Crystal record: In2TiTe3 (P21/m)

This crystal was modelled from In2HfSe3 (P21/m; itself a constructed crystal) by replacing Hf by Ti, then replacing Se by Te.

How was it computed?
r2SCAN+rVV10: meta-GGA DFT (VASP), gave the structure
rev-vdW-DF2: plane-wave DFT (VASP), relaxed for itself
TM: meta-GGA DFT (VASP), at the r2SCAN+rVV10 geometry

Computing times, on virtual CPUs of a shared Intel Xeon server
Method | k-points | One run
r2SCAN+rVV10 (VASP) | 4×9×3 | 3.6 min on 8 CPUs
rev-vdW-DF2 (VASP) | 4×9×3 | 2.6 min on 6 CPUs
TM (VASP) | 4×9×3 | 30 min on 4 CPUs
HSE06 (VASP) | 3×5×2 | 14 min on 16 CPUs
One run is the wall time to compute the 12-atom cell from scratch, at fixed geometry with those k-points, plus any analysis of its bands, orbitals and charges, which differs between methods.

TM is Tao and Mo's meta-GGA, which comes from an expansion of the density matrix. The density of states is a broadened average over interpolated bands, and can be 20% or more from the value at the Fermi level itself.

Where are the atoms?
data_In2TiTe3
_symmetry_space_group_name_H-M 'P21/m'
_symmetry_Int_Tables_number 11
_cell_length_a 7.94
_cell_length_b 4.075
_cell_length_c 10.8
_cell_angle_alpha 90
_cell_angle_beta 94.64
_cell_angle_gamma 90
loop_
_atom_site_label
_atom_site_fract_x
_atom_site_fract_y
_atom_site_fract_z
Te1 0.8809 0.25 0.3136
Te2 0.4392 0.75 0.2993
Te3 0.7116 0.75 0.0098
In1 0.0752 0.75 0.1626
In2 0.2537 0.25 0.4984
Ti1 0.5817 0.25 0.1591

What does the calculation predict?
Property | r2SCAN+rVV10 | rev-vdW-DF2 | TM
Formation energy (eV/atom) | −0.512 | −0.439 | n/a
Volume per atom (Å³) | 29.03 | 29.41 | n/a
Density of states within 0.4 eV of E_F (states/eV per atom) | 0.51 | 0.56 | 0.56

It has no band gap in r2SCAN+rVV10, and the states at the Fermi level are mainly Ti d.